Relaxed surfaces of LiNb2O5 (Cmcm)

Miller indices refer to the conventional cell with roughly a = 3.9 Å, b = 10.0 Å, c = 10.6 Å. A slab's termination, or an adsorbate's site, needn't be the most stable one. Unless it was free, the lattice is the bulk crystal's, which may come from another functional.

A (023) slab (6 Li, 12 Nb and 30 O atoms), relaxed in RPBE:
48
Lattice="3.9144 0 0 1.9572 18.4921 0 0 0 23.0289" pbc="T T F"
O 3.914 2.404 7.548
O 1.957 8.521 7.732
O 3.914 5.396 7.893
O 1.957 0.196 8.157
Li 1.957 6.559 8.178
O 1.957 12.287 8.236
Nb 3.914 0.639 8.594
Nb 1.957 10.032 8.63
O 3.914 10.555 8.617
Nb 3.914 12.817 8.659
Nb 3.914 3.841 8.765
O 3.914 14.61 9.101
Li 3.914 16.73 9.136
O 1.957 3.85 9.324
O 1.957 17.345 9.678
O 3.914 1.667 10.05
O 1.957 6.613 10.275
O 1.957 9.515 10.496
O 3.914 12.515 10.624
O 3.914 4.41 10.932
Li 3.914 10.468 11.117
Nb 1.957 4.718 11.365
Nb 3.914 14.228 11.483
O 3.914 16.4 11.46
Nb 1.957 16.828 11.546
O 1.957 14.656 11.569
Nb 1.957 7.846 11.664
Li 3.914 2.096 11.912
O 3.914 8.154 12.096
O 3.914 0.049 12.405
O 1.957 3.049 12.533
O 1.957 5.952 12.754
O 3.914 10.898 12.979
O 3.914 13.712 13.351
O 1.957 8.714 13.705
Li 1.957 14.326 13.893
O 1.957 16.447 13.928
Nb 3.914 8.723 14.264
O 3.914 2.009 14.412
Nb 1.957 2.532 14.399
Nb 3.914 11.925 14.435
Nb 1.957 18.239 14.37
O 1.957 0.278 14.793
Li 1.957 6.005 14.851
O 1.957 12.368 14.872
O 3.914 7.168 15.136
O 1.957 4.044 15.297
O 3.914 10.161 15.481

A (023) slab with O added as an adsorbate (12 Li, 24 Nb and 61 O atoms), relaxed in RPBE with the first 60 atoms held:
97
Lattice="7.8289 0 0 1.9572 18.4921 0 0 0 23.0289" pbc="T T F"
O 3.914 2.404 6.298
O 7.829 2.404 6.298
O 1.957 8.521 6.482
O 5.872 8.521 6.482
O 3.914 5.396 6.643
O 7.829 5.396 6.643
O 1.957 0.196 6.907
O 5.872 0.196 6.907
Li 1.957 6.559 6.928
Li 5.872 6.559 6.928
O 1.957 12.287 6.986
O 5.872 12.287 6.986
Nb 3.914 0.639 7.344
Nb 7.829 0.639 7.344
Nb 1.957 10.032 7.38
Nb 5.872 10.032 7.38
O 3.914 10.555 7.367
O 7.829 10.555 7.367
Nb 3.914 12.817 7.409
Nb 7.829 12.817 7.409
Nb 3.914 3.841 7.515
Nb 7.829 3.841 7.515
O 3.914 14.61 7.851
O 7.829 14.61 7.851
Li 3.914 16.73 7.886
Li 7.829 16.73 7.886
O 1.957 3.85 8.074
O 5.872 3.85 8.074
O 1.957 17.345 8.428
O 5.872 17.345 8.428
O 3.914 1.667 8.8
O 7.829 1.667 8.8
O 1.957 6.613 9.025
O 5.872 6.613 9.025
O 1.957 9.515 9.246
O 5.872 9.515 9.246
O 3.914 12.515 9.374
O 7.829 12.515 9.374
O 3.914 4.41 9.682
O 7.829 4.41 9.682
Li 3.914 10.468 9.867
Li 7.829 10.468 9.867
Nb 1.957 4.718 10.115
Nb 5.872 4.718 10.115
Nb 3.914 14.228 10.233
Nb 7.829 14.228 10.233
O 3.914 16.4 10.21
O 7.829 16.4 10.21
O 1.957 14.656 10.319
O 5.872 14.656 10.319
Nb 1.957 16.828 10.296
Nb 5.872 16.828 10.296
Nb 1.957 7.846 10.414
Nb 5.872 7.846 10.414
Li 3.914 2.096 10.662
Li 7.829 2.096 10.662
O 3.914 8.154 10.846
O 7.829 8.154 10.846
O 3.914 0.049 11.155
O 7.829 0.049 11.155
O 1.902 3.042 11.28
O 5.915 3.044 11.282
O 1.937 5.947 11.507
O 5.853 5.95 11.505
O 3.913 10.901 11.724
O 7.85 10.894 11.726
O 3.923 13.711 12.098
O 7.825 13.706 12.097
O 5.883 8.733 12.436
O 1.966 8.697 12.46
O 1.951 16.397 12.598
Li 5.871 14.304 12.667
Li 1.956 14.396 12.711
O 5.865 16.444 12.67
O 3.901 2.016 13.039
Nb 3.927 8.721 13.019
Nb 7.833 8.72 13.013
Nb 1.92 2.474 13.132
Nb 5.878 2.479 13.135
Nb 5.861 18.239 13.054
O 7.814 1.87 13.222
Nb 3.915 11.924 13.182
Nb 7.838 11.922 13.182
Nb 1.946 18.061 13.482
O 2.052 0.263 13.576
O 5.753 0.263 13.577
Li 1.631 5.903 13.589
Li 5.666 5.947 13.62
O 1.96 12.356 13.608
O 5.876 12.359 13.604
O 4.014 7.184 13.904
O 7.848 7.159 13.878
O 1.891 3.979 14.041
O 5.86 3.983 14.043
O 3.922 10.164 14.228
O 7.833 10.156 14.227
O 1.948 17.605 15.149

A (023) slab (12 Li, 24 Nb and 60 O atoms), relaxed in RPBE with the first 60 atoms held:
96
Lattice="7.8289 0 0 1.9572 18.4921 0 0 0 23.0289" pbc="T T F"
O 3.914 2.404 6.298
O 7.829 2.404 6.298
O 1.957 8.521 6.482
O 5.872 8.521 6.482
O 3.914 5.396 6.643
O 7.829 5.396 6.643
O 1.957 0.196 6.907
O 5.872 0.196 6.907
Li 1.957 6.559 6.928
Li 5.872 6.559 6.928
O 1.957 12.287 6.986
O 5.872 12.287 6.986
Nb 3.914 0.639 7.344
Nb 7.829 0.639 7.344
Nb 1.957 10.032 7.38
Nb 5.872 10.032 7.38
O 3.914 10.555 7.367
O 7.829 10.555 7.367
Nb 3.914 12.817 7.409
Nb 7.829 12.817 7.409
Nb 3.914 3.841 7.515
Nb 7.829 3.841 7.515
O 3.914 14.61 7.851
O 7.829 14.61 7.851
Li 3.914 16.73 7.886
Li 7.829 16.73 7.886
O 1.957 3.85 8.074
O 5.872 3.85 8.074
O 1.957 17.345 8.428
O 5.872 17.345 8.428
O 3.914 1.667 8.8
O 7.829 1.667 8.8
O 1.957 6.613 9.025
O 5.872 6.613 9.025
O 1.957 9.515 9.246
O 5.872 9.515 9.246
O 3.914 12.515 9.374
O 7.829 12.515 9.374
O 3.914 4.41 9.682
O 7.829 4.41 9.682
Li 3.914 10.468 9.867
Li 7.829 10.468 9.867
Nb 1.957 4.718 10.115
Nb 5.872 4.718 10.115
Nb 3.914 14.228 10.233
Nb 7.829 14.228 10.233
O 3.914 16.4 10.21
O 7.829 16.4 10.21
O 1.957 14.656 10.319
O 5.872 14.656 10.319
Nb 1.957 16.828 10.296
Nb 5.872 16.828 10.296
Nb 1.957 7.846 10.414
Nb 5.872 7.846 10.414
Li 3.914 2.096 10.662
Li 7.829 2.096 10.662
O 3.914 8.154 10.846
O 7.829 8.154 10.846
O 3.914 0.049 11.155
O 7.829 0.049 11.155
O 1.951 3.046 11.283
O 5.866 3.048 11.283
O 1.941 5.95 11.506
O 5.859 5.952 11.505
O 3.919 10.906 11.727
O 7.842 10.902 11.729
O 3.916 13.72 12.104
O 7.83 13.716 12.103
O 5.88 8.733 12.444
O 1.964 8.714 12.456
Li 1.958 14.33 12.647
Li 5.872 14.328 12.645
O 1.948 16.446 12.676
O 5.862 16.446 12.675
Nb 3.923 8.733 13.016
Nb 7.833 8.731 13.011
Nb 1.942 2.525 13.148
Nb 5.856 2.53 13.149
Nb 1.942 18.238 13.12
Nb 5.858 18.238 13.119
O 3.901 2.01 13.162
O 7.813 2.007 13.165
Nb 3.918 11.931 13.185
Nb 7.834 11.93 13.185
O 1.945 0.279 13.543
O 5.858 0.277 13.543
Li 1.713 5.963 13.586
Li 5.694 5.987 13.602
O 1.96 12.375 13.619
O 5.875 12.374 13.617
O 3.984 7.189 13.899
O 7.857 7.175 13.883
O 1.919 4.033 14.052
O 5.843 4.039 14.051
O 3.92 10.173 14.232
O 7.833 10.166 14.231

A (023) slab with CO added as an adsorbate (1 C, 12 Li, 24 Nb and 61 O atoms), relaxed in RPBE with the first 60 atoms held:
98
Lattice="7.8289 0 0 1.9572 18.4921 0 0 0 23.0289" pbc="T T F"
O 3.914 2.404 6.298
O 7.829 2.404 6.298
O 1.957 8.521 6.482
O 5.872 8.521 6.482
O 3.914 5.396 6.643
O 7.829 5.396 6.643
O 1.957 0.196 6.907
O 5.872 0.196 6.907
Li 1.957 6.559 6.928
Li 5.872 6.559 6.928
O 1.957 12.287 6.986
O 5.872 12.287 6.986
Nb 3.914 0.639 7.344
Nb 7.829 0.639 7.344
Nb 1.957 10.032 7.38
Nb 5.872 10.032 7.38
O 3.914 10.555 7.367
O 7.829 10.555 7.367
Nb 3.914 12.817 7.409
Nb 7.829 12.817 7.409
Nb 3.914 3.841 7.515
Nb 7.829 3.841 7.515
O 3.914 14.61 7.851
O 7.829 14.61 7.851
Li 3.914 16.73 7.886
Li 7.829 16.73 7.886
O 1.957 3.85 8.074
O 5.872 3.85 8.074
O 1.957 17.345 8.428
O 5.872 17.345 8.428
O 3.914 1.667 8.8
O 7.829 1.667 8.8
O 1.957 6.613 9.025
O 5.872 6.613 9.025
O 1.957 9.515 9.246
O 5.872 9.515 9.246
O 3.914 12.515 9.374
O 7.829 12.515 9.374
O 3.914 4.41 9.682
O 7.829 4.41 9.682
Li 3.914 10.468 9.867
Li 7.829 10.468 9.867
Nb 1.957 4.718 10.115
Nb 5.872 4.718 10.115
Nb 3.914 14.228 10.233
Nb 7.829 14.228 10.233
O 3.914 16.4 10.21
O 7.829 16.4 10.21
O 1.957 14.656 10.319
O 5.872 14.656 10.319
Nb 1.957 16.828 10.296
Nb 5.872 16.828 10.296
Nb 1.957 7.846 10.414
Nb 5.872 7.846 10.414
Li 3.914 2.096 10.662
Li 7.829 2.096 10.662
O 3.914 8.154 10.846
O 7.829 8.154 10.846
O 3.914 0.049 11.155
O 7.829 0.049 11.155
O 2 3.043 11.269
O 5.816 3.043 11.268
O 1.933 5.949 11.505
O 5.858 5.949 11.505
O 3.926 10.902 11.725
O 7.837 10.903 11.724
O 3.911 13.713 12.096
O 7.836 13.714 12.096
O 1.967 8.723 12.443
O 5.882 8.72 12.445
O 5.865 16.39 12.586
Li 1.958 14.339 12.671
Li 5.873 14.38 12.682
O 1.95 16.443 12.666
O 7.814 2.052 13.025
Nb 3.924 8.728 13.015
Nb 7.838 8.727 13.015
Nb 1.957 2.486 13.127
Nb 5.84 2.487 13.126
Nb 1.945 18.243 13.082
O 3.899 1.918 13.214
Nb 3.921 11.927 13.182
Nb 7.833 11.928 13.181
Nb 5.859 18.094 13.358
O 1.829 0.295 13.557
O 5.974 0.293 13.553
Li 1.689 5.92 13.605
Li 5.608 5.923 13.608
O 1.961 12.364 13.607
O 5.875 12.361 13.603
O 3.972 7.18 13.891
O 7.89 7.181 13.893
O 1.926 3.987 14.044
O 5.826 3.989 14.042
O 3.919 10.167 14.228
O 7.834 10.167 14.227
C 5.861 17.452 15.341
O 5.861 17.056 16.449

A (001) slab (2 Li, 4 Nb and 10 O atoms), relaxed in RPBE with the first 10 atoms held:
16
Lattice="3.9144 0 0 1.9572 5.0449 0 0 0 23.9506" pbc="T T F"
O 1.957 4.538 6.253
O 1.957 1.741 6.43
Nb 3.914 1.369 6.972
Nb 1.957 3.445 7.81
O 3.914 3.228 8.138
O 3.914 0.422 8.543
Li 3.914 1.772 9.998
O 1.957 2.971 9.998
O 3.914 0.422 11.453
Nb 1.957 3.666 11.859
O 3.914 3.204 12.167
O 1.957 1.827 13.198
Nb 3.914 1.393 13.54
O 1.957 4.618 13.926
O 3.914 2.251 15.139
Li 1.957 3.039 15.061

A (001) slab (2 Li, 4 Nb and 10 O atoms), relaxed in RPBE with the first 10 atoms held:
16
Lattice="3.9144 0 0 1.9572 5.0449 0 0 0 23.9506" pbc="T T F"
O 3.914 2.259 6.339
Li 1.957 3.033 6.404
O 1.957 4.617 7.535
Nb 3.914 1.391 7.935
O 1.957 1.83 8.261
O 3.914 3.175 9.366
Nb 1.957 3.666 9.591
O 3.914 0.422 9.998
Li 3.914 1.772 11.453
O 1.957 2.971 11.453
O 3.914 0.465 12.867
O 3.914 3.278 13.298
Nb 1.957 3.481 13.611
Nb 3.914 1.406 14.445
O 1.957 1.781 14.989
O 1.957 4.582 15.166

A (001) slab with CO added as an adsorbate (1 C, 4 Li, 8 Nb and 21 O atoms), relaxed in RPBE with the first 20 atoms held:
34
Lattice="1.9572 5.0449 0 -5.8717 5.0449 0 0 0 23.9506" pbc="T T F"
O 0 2.259 6.339
O -1.957 7.304 6.339
Li -1.957 3.033 6.404
Li -3.914 8.078 6.404
O -1.957 4.617 7.535
O -3.914 9.662 7.535
Nb 0 1.391 7.935
Nb -1.957 6.436 7.935
O -1.957 1.83 8.261
O -3.914 6.875 8.261
O 0 3.175 9.366
O -1.957 8.22 9.366
Nb -1.957 3.666 9.591
Nb -3.914 8.711 9.591
O 0 0.422 9.998
O -1.957 5.466 9.998
Li 0 1.772 11.453
O -1.957 2.971 11.453
Li -1.957 6.817 11.453
O -3.914 8.016 11.453
O -0.065 0.35 12.835
O -1.825 5.595 12.854
O -0.085 3.057 13.372
O -3.828 3.427 13.392
Nb -1.933 3.804 13.509
Nb -3.909 8.37 13.544
Nb -0.178 1.163 14.473
Nb -2.103 6.653 14.592
O -1.971 1.919 14.779
O -4.179 6.659 14.847
O 1.678 4.475 15.187
O -2.027 4.694 15.166
C -2.208 7.687 16.616
O -2.291 8.189 17.647

A (001) slab with CO added as an adsorbate (1 C, 4 Li, 8 Nb and 21 O atoms), relaxed in RPBE with the first 20 atoms held:
34
Lattice="1.9572 5.0449 0 -5.8717 5.0449 0 0 0 23.9506" pbc="T T F"
O -1.957 4.538 6.253
O -3.914 9.583 6.253
O -1.957 1.741 6.43
O -3.914 6.786 6.43
Nb 0 1.369 6.972
Nb -1.957 6.414 6.972
Nb -1.957 3.445 7.81
Nb -3.914 8.49 7.81
O 0 3.228 8.138
O -1.957 8.273 8.138
O 0 0.422 8.543
O -1.957 5.466 8.543
Li 0 1.772 9.998
O -1.957 2.971 9.998
Li -1.957 6.817 9.998
O -3.914 8.016 9.998
O 0 0.422 11.453
O -1.957 5.466 11.453
Nb -1.957 3.666 11.859
Nb -3.914 8.711 11.859
O 0.001 3.207 12.168
O -1.958 8.251 12.167
O -1.957 1.828 13.188
O -3.915 6.87 13.198
Nb 0.004 1.395 13.539
Nb -1.961 6.441 13.541
O -1.959 4.62 13.925
O -3.913 9.664 13.919
Li -1.957 3.025 15.035
O -0.024 2.233 15.149
O -1.933 7.286 15.145
Li -3.916 8.153 15.164
C -3.907 9.093 17.402
O -3.895 9.541 18.448

A (001) slab (4 Li, 8 Nb and 20 O atoms), relaxed in RPBE with the first 20 atoms held:
32
Lattice="1.9572 5.0449 0 -5.8717 5.0449 0 0 0 23.9506" pbc="T T F"
O 0 2.259 6.339
O -1.957 7.304 6.339
Li -1.957 3.033 6.404
Li -3.914 8.078 6.404
O -1.957 4.617 7.535
O -3.914 9.662 7.535
Nb 0 1.391 7.935
Nb -1.957 6.436 7.935
O -1.957 1.83 8.261
O -3.914 6.875 8.261
O 0 3.175 9.366
O -1.957 8.22 9.366
Nb -1.957 3.666 9.591
Nb -3.914 8.711 9.591
O 0 0.422 9.998
O -1.957 5.466 9.998
Li 0 1.772 11.453
O -1.957 2.971 11.453
Li -1.957 6.817 11.453
O -3.914 8.016 11.453
O -1.767 5.548 12.812
O -0.043 0.333 12.863
O -0.048 3.022 13.4
O -3.837 3.461 13.441
Nb -1.913 3.66 13.505
Nb -3.891 8.319 13.474
Nb -2.058 6.552 14.403
Nb -0.107 1.102 14.518
O -1.96 1.884 14.777
O -4.098 6.669 14.862
O -1.969 4.685 15.12
O -4.071 9.484 15.223

A (023) slab (6 Li, 12 Nb and 30 O atoms), relaxed in r2SCAN:
48
Lattice="3.8802 0 0 1.9401 18.1479 0 0 0 22.9032" pbc="T T F"
O 3.88 2.338 7.541
O 1.94 8.324 7.734
O 3.88 5.31 7.945
O 1.94 0.182 8.187
Li 1.94 6.408 8.185
O 1.94 12.036 8.183
Nb 3.88 0.612 8.595
Nb 1.94 9.84 8.596
O 3.88 10.348 8.564
Nb 3.88 12.55 8.612
Nb 3.88 3.746 8.775
O 3.88 14.324 9.158
Li 3.88 16.423 9.183
O 1.94 3.75 9.318
O 1.94 17.012 9.66
O 3.88 1.672 10.02
O 1.94 6.469 10.22
O 1.94 9.367 10.454
O 3.88 12.221 10.568
O 3.88 4.319 10.899
Li 3.88 10.249 11.05
Nb 1.94 4.625 11.308
Nb 3.88 13.943 11.363
O 3.88 16.1 11.409
O 1.94 14.38 11.495
Nb 1.94 16.536 11.54
Nb 1.94 7.707 11.595
Li 3.88 2.083 11.853
O 3.88 8.012 12.004
O 3.88 0.111 12.336
O 1.94 2.965 12.45
O 1.94 5.862 12.683
O 3.88 10.659 12.884
O 3.88 13.467 13.244
O 1.94 8.582 13.586
Li 1.94 14.057 13.72
O 1.94 16.156 13.745
Nb 3.88 8.586 14.129
O 3.88 1.984 14.339
Nb 1.94 2.492 14.308
Nb 3.88 11.72 14.308
Nb 1.94 17.93 14.291
O 1.94 0.296 14.72
Li 1.94 5.924 14.719
O 1.94 12.149 14.717
O 3.88 7.022 14.958
O 1.94 4.008 15.169
O 3.88 9.994 15.362

A (023) slab with H added as an adsorbate (1 H, 12 Li, 24 Nb and 60 O atoms), relaxed in r2SCAN with the first 54 atoms held:
97
Lattice="7.7603 0 0 1.9401 18.1479 0 0 0 22.9032" pbc="T T F"
O 3.88 2.338 6.291
O 7.76 2.338 6.291
O 1.94 8.324 6.484
O 5.82 8.324 6.484
O 3.88 5.31 6.695
O 7.76 5.31 6.695
O 1.94 0.182 6.937
O 5.82 0.182 6.937
Li 1.94 6.408 6.935
Li 5.82 6.408 6.935
O 1.94 12.036 6.933
O 5.82 12.036 6.933
Nb 3.88 0.612 7.345
Nb 7.76 0.612 7.345
Nb 1.94 9.84 7.346
Nb 5.82 9.84 7.346
O 3.88 10.348 7.314
O 7.76 10.348 7.314
Nb 3.88 12.55 7.362
Nb 7.76 12.55 7.362
Nb 3.88 3.746 7.525
Nb 7.76 3.746 7.525
O 3.88 14.324 7.908
O 7.76 14.324 7.908
Li 3.88 16.423 7.933
Li 7.76 16.423 7.933
O 1.94 3.75 8.068
O 5.82 3.75 8.068
O 1.94 17.012 8.41
O 5.82 17.012 8.41
O 3.88 1.672 8.77
O 7.76 1.672 8.77
O 1.94 6.469 8.97
O 5.82 6.469 8.97
O 1.94 9.367 9.204
O 5.82 9.367 9.204
O 3.88 12.221 9.318
O 7.76 12.221 9.318
O 3.88 4.319 9.649
O 7.76 4.319 9.649
Li 3.88 10.249 9.8
Li 7.76 10.249 9.8
Nb 1.94 4.625 10.058
Nb 5.82 4.625 10.058
Nb 3.88 13.943 10.113
Nb 7.76 13.943 10.113
O 1.94 14.38 10.245
O 5.82 14.38 10.245
O 3.88 16.1 10.159
O 7.76 16.1 10.159
Nb 1.94 7.707 10.345
Nb 5.82 7.707 10.345
Nb 1.94 16.536 10.29
Nb 5.82 16.536 10.29
Li 3.9 2.004 10.606
Li 7.505 2.039 10.566
O 7.757 8.003 10.748
O 3.88 7.998 10.757
O 7.111 0.19 10.891
O 3.823 0.072 11.006
O 2.01 2.964 11.154
O 5.779 2.973 11.178
O 1.936 5.861 11.432
O 5.851 5.856 11.438
O 3.88 10.649 11.628
O 7.729 10.626 11.635
O 7.742 13.426 11.975
O 3.884 13.458 11.987
O 5.814 8.543 12.347
O 1.928 8.602 12.31
Li 1.902 14.049 12.491
Li 5.828 14.039 12.503
O 1.787 15.987 12.466
O 5.892 16.12 12.485
Nb 2.03 17.823 12.617
O 7.793 1.94 12.884
Nb 3.868 8.572 12.887
Nb 7.76 8.565 12.877
O 3.899 1.843 13.037
Nb 1.961 2.424 12.973
Nb 5.857 2.386 13.008
O 1.922 0.186 13.111
Nb 3.871 11.708 13.052
Nb 7.745 11.696 13.053
Nb 5.917 17.831 13.141
O 5.866 0.198 13.343
Li 6.139 5.769 13.449
O 1.927 12.118 13.44
Li 2.039 5.866 13.486
O 5.813 12.128 13.46
O 3.761 7.032 13.731
O 7.777 6.986 13.689
O 1.956 3.92 13.871
O 5.895 3.872 13.919
O 3.872 9.99 14.11
O 7.754 9.967 14.11
H 5.618 17.694 14.915

A (023) slab (12 Li, 24 Nb and 60 O atoms), relaxed in r2SCAN with the first 54 atoms held:
96
Lattice="7.7603 0 0 1.9401 18.1479 0 0 0 22.9032" pbc="T T F"
O 3.88 2.338 6.291
O 7.76 2.338 6.291
O 1.94 8.324 6.484
O 5.82 8.324 6.484
O 3.88 5.31 6.695
O 7.76 5.31 6.695
O 1.94 0.182 6.937
O 5.82 0.182 6.937
Li 1.94 6.408 6.935
Li 5.82 6.408 6.935
O 1.94 12.036 6.933
O 5.82 12.036 6.933
Nb 3.88 0.612 7.345
Nb 7.76 0.612 7.345
Nb 1.94 9.84 7.346
Nb 5.82 9.84 7.346
O 3.88 10.348 7.314
O 7.76 10.348 7.314
Nb 3.88 12.55 7.362
Nb 7.76 12.55 7.362
Nb 3.88 3.746 7.525
Nb 7.76 3.746 7.525
O 3.88 14.324 7.908
O 7.76 14.324 7.908
Li 3.88 16.423 7.933
Li 7.76 16.423 7.933
O 1.94 3.75 8.068
O 5.82 3.75 8.068
O 1.94 17.012 8.41
O 5.82 17.012 8.41
O 3.88 1.672 8.77
O 7.76 1.672 8.77
O 1.94 6.469 8.97
O 5.82 6.469 8.97
O 1.94 9.367 9.204
O 5.82 9.367 9.204
O 3.88 12.221 9.318
O 7.76 12.221 9.318
O 3.88 4.319 9.649
O 7.76 4.319 9.649
Li 3.88 10.249 9.8
Li 7.76 10.249 9.8
Nb 1.94 4.625 10.058
Nb 5.82 4.625 10.058
Nb 3.88 13.943 10.113
Nb 7.76 13.943 10.113
O 1.94 14.38 10.245
O 5.82 14.38 10.245
O 3.88 16.1 10.159
O 7.76 16.1 10.159
Nb 1.94 7.707 10.345
Nb 5.82 7.707 10.345
Nb 1.94 16.536 10.29
Nb 5.82 16.536 10.29
Li 3.686 2.058 10.572
Li 7.566 2.056 10.574
O 7.756 7.998 10.748
O 3.878 7.992 10.754
O 3.255 0.187 10.868
O 7.134 0.181 10.866
O 1.94 2.984 11.153
O 5.816 2.983 11.153
O 1.946 5.859 11.434
O 5.843 5.855 11.437
O 3.868 10.629 11.63
O 7.719 10.617 11.634
O 3.859 13.424 11.973
O 7.739 13.416 11.972
O 5.81 8.537 12.347
O 1.925 8.591 12.312
Li 1.892 14.04 12.478
Li 5.773 14.042 12.481
O 1.745 15.992 12.453
O 5.629 15.994 12.452
Nb 2.024 17.823 12.613
Nb 5.902 17.826 12.612
O 3.881 1.916 12.906
O 7.763 1.907 12.892
Nb 3.863 8.558 12.889
Nb 7.756 8.557 12.88
Nb 1.944 2.396 12.972
Nb 5.827 2.39 12.97
Nb 3.854 11.692 13.049
Nb 7.73 11.689 13.049
O 1.909 0.182 13.18
O 5.791 0.182 13.178
O 1.913 12.107 13.445
Li 2.048 5.822 13.492
Li 6.121 5.758 13.457
O 5.796 12.113 13.456
O 3.763 7.015 13.731
O 7.766 6.979 13.694
O 1.938 3.87 13.91
O 5.864 3.858 13.919
O 3.862 9.974 14.113
O 7.748 9.959 14.111

A (023) slab with S added as an adsorbate (12 Li, 24 Nb, 60 O and 1 S atoms), relaxed in r2SCAN with the first 54 atoms held:
97
Lattice="7.7603 0 0 1.9401 18.1479 0 0 0 22.9032" pbc="T T F"
O 3.88 2.338 6.291
O 7.76 2.338 6.291
O 1.94 8.324 6.484
O 5.82 8.324 6.484
O 3.88 5.31 6.695
O 7.76 5.31 6.695
O 1.94 0.182 6.937
O 5.82 0.182 6.937
Li 1.94 6.408 6.935
Li 5.82 6.408 6.935
O 1.94 12.036 6.933
O 5.82 12.036 6.933
Nb 3.88 0.612 7.345
Nb 7.76 0.612 7.345
Nb 1.94 9.84 7.346
Nb 5.82 9.84 7.346
O 3.88 10.348 7.314
O 7.76 10.348 7.314
Nb 3.88 12.55 7.362
Nb 7.76 12.55 7.362
Nb 3.88 3.746 7.525
Nb 7.76 3.746 7.525
O 3.88 14.324 7.908
O 7.76 14.324 7.908
Li 3.88 16.423 7.933
Li 7.76 16.423 7.933
O 1.94 3.75 8.068
O 5.82 3.75 8.068
O 1.94 17.012 8.41
O 5.82 17.012 8.41
O 3.88 1.672 8.77
O 7.76 1.672 8.77
O 1.94 6.469 8.97
O 5.82 6.469 8.97
O 1.94 9.367 9.204
O 5.82 9.367 9.204
O 3.88 12.221 9.318
O 7.76 12.221 9.318
O 3.88 4.319 9.649
O 7.76 4.319 9.649
Li 3.88 10.249 9.8
Li 7.76 10.249 9.8
Nb 1.94 4.625 10.058
Nb 5.82 4.625 10.058
Nb 3.88 13.943 10.113
Nb 7.76 13.943 10.113
O 1.94 14.38 10.245
O 5.82 14.38 10.245
O 3.88 16.1 10.159
O 7.76 16.1 10.159
Nb 1.94 7.707 10.345
Nb 5.82 7.707 10.345
Nb 1.94 16.536 10.29
Nb 5.82 16.536 10.29
Li 3.885 1.959 10.621
Li 7.507 2.064 10.569
O 3.884 8.003 10.745
O 7.137 0.206 10.848
O 7.761 7.993 10.75
O 3.856 0.059 10.957
O 1.995 2.958 11.143
O 5.755 2.964 11.165
O 1.933 5.863 11.43
O 5.792 5.854 11.438
O 3.91 10.64 11.631
O 7.745 10.639 11.629
O 3.881 13.449 11.981
O 7.746 13.433 11.972
O 5.825 8.536 12.347
O 1.953 8.615 12.295
O 1.74 15.996 12.426
O 5.846 16.093 12.387
Li 1.896 14.071 12.504
Li 5.827 14.118 12.552
Nb 1.977 17.844 12.593
O 7.753 1.97 12.875
Nb 3.878 8.573 12.876
Nb 7.776 8.573 12.888
O 1.866 0.196 13.02
O 3.848 1.81 13.024
Nb 1.931 2.417 12.96
Nb 5.793 2.353 12.99
Nb 3.883 11.709 13.048
Nb 7.753 11.702 13.05
O 5.854 0.218 13.287
Nb 5.853 17.762 13.27
O 1.936 12.115 13.428
Li 5.419 5.708 13.455
Li 1.841 5.859 13.508
O 5.815 12.123 13.453
O 3.845 6.991 13.683
O 7.916 7.043 13.736
O 5.73 3.831 13.922
O 1.949 3.917 13.855
O 3.875 9.977 14.104
O 7.763 9.989 14.111
S 5.597 17.286 15.382

A (023) slab with S added as an adsorbate (12 Li, 24 Nb, 60 O and 1 S atoms), relaxed in r2SCAN with the first 54 atoms held:
97
Lattice="7.7603 0 0 1.9401 18.1479 0 0 0 22.9032" pbc="T T F"
O 3.88 2.338 6.291
O 7.76 2.338 6.291
O 1.94 8.324 6.484
O 5.82 8.324 6.484
O 3.88 5.31 6.695
O 7.76 5.31 6.695
O 1.94 0.182 6.937
O 5.82 0.182 6.937
Li 1.94 6.408 6.935
Li 5.82 6.408 6.935
O 1.94 12.036 6.933
O 5.82 12.036 6.933
Nb 3.88 0.612 7.345
Nb 7.76 0.612 7.345
Nb 1.94 9.84 7.346
Nb 5.82 9.84 7.346
O 3.88 10.348 7.314
O 7.76 10.348 7.314
Nb 3.88 12.55 7.362
Nb 7.76 12.55 7.362
Nb 3.88 3.746 7.525
Nb 7.76 3.746 7.525
O 3.88 14.324 7.908
O 7.76 14.324 7.908
Li 3.88 16.423 7.933
Li 7.76 16.423 7.933
O 1.94 3.75 8.068
O 5.82 3.75 8.068
O 1.94 17.012 8.41
O 5.82 17.012 8.41
O 3.88 1.672 8.77
O 7.76 1.672 8.77
O 1.94 6.469 8.97
O 5.82 6.469 8.97
O 1.94 9.367 9.204
O 5.82 9.367 9.204
O 3.88 12.221 9.318
O 7.76 12.221 9.318
O 3.88 4.319 9.649
O 7.76 4.319 9.649
Li 3.88 10.249 9.8
Li 7.76 10.249 9.8
Nb 1.94 4.625 10.058
Nb 5.82 4.625 10.058
Nb 3.88 13.943 10.113
Nb 7.76 13.943 10.113
O 1.94 14.38 10.245
O 5.82 14.38 10.245
O 3.88 16.1 10.159
O 7.76 16.1 10.159
Nb 1.94 7.707 10.345
Nb 5.82 7.707 10.345
Nb 1.94 16.536 10.29
Nb 5.82 16.536 10.29
Li 7.531 1.944 10.645
Li 3.707 2.01 10.606
O 7.764 8.016 10.742
O 3.881 8.005 10.75
O 3.177 0.124 10.941
O 0.338 0.069 10.954
O 1.984 3.008 11.154
O 5.747 3.056 11.184
O 1.901 5.866 11.435
O 5.821 5.891 11.422
O 3.865 10.669 11.626
O 7.793 10.654 11.631
O 5.867 0.345 11.883
O 3.862 13.472 11.986
O 7.772 13.459 11.984
O 1.945 8.553 12.343
O 5.833 8.637 12.293
O 5.795 16.027 12.439
O 1.849 16.206 12.446
Li 1.925 14.112 12.516
Li 5.806 14.104 12.507
Nb 6.148 17.869 12.548
O 7.698 2.02 12.729
O 3.85 1.882 12.926
Nb 3.895 8.597 12.885
Nb 7.759 8.587 12.872
Nb 1.905 2.363 12.971
Nb 9.59 18.005 12.962
Nb 5.769 2.475 13.066
Nb 3.875 11.726 13.05
Nb 7.765 11.72 13.051
Li 1.506 5.693 13.443
O 5.82 12.135 13.43
O 1.652 0.323 13.514
Li 5.721 5.914 13.496
O 1.937 12.149 13.46
O 7.722 7.006 13.678
O 4.038 7.075 13.742
O 1.835 3.818 13.933
O 5.784 4.011 13.891
O 3.882 10.017 14.108
O 7.759 9.99 14.105
S 5.979 0.294 14.656
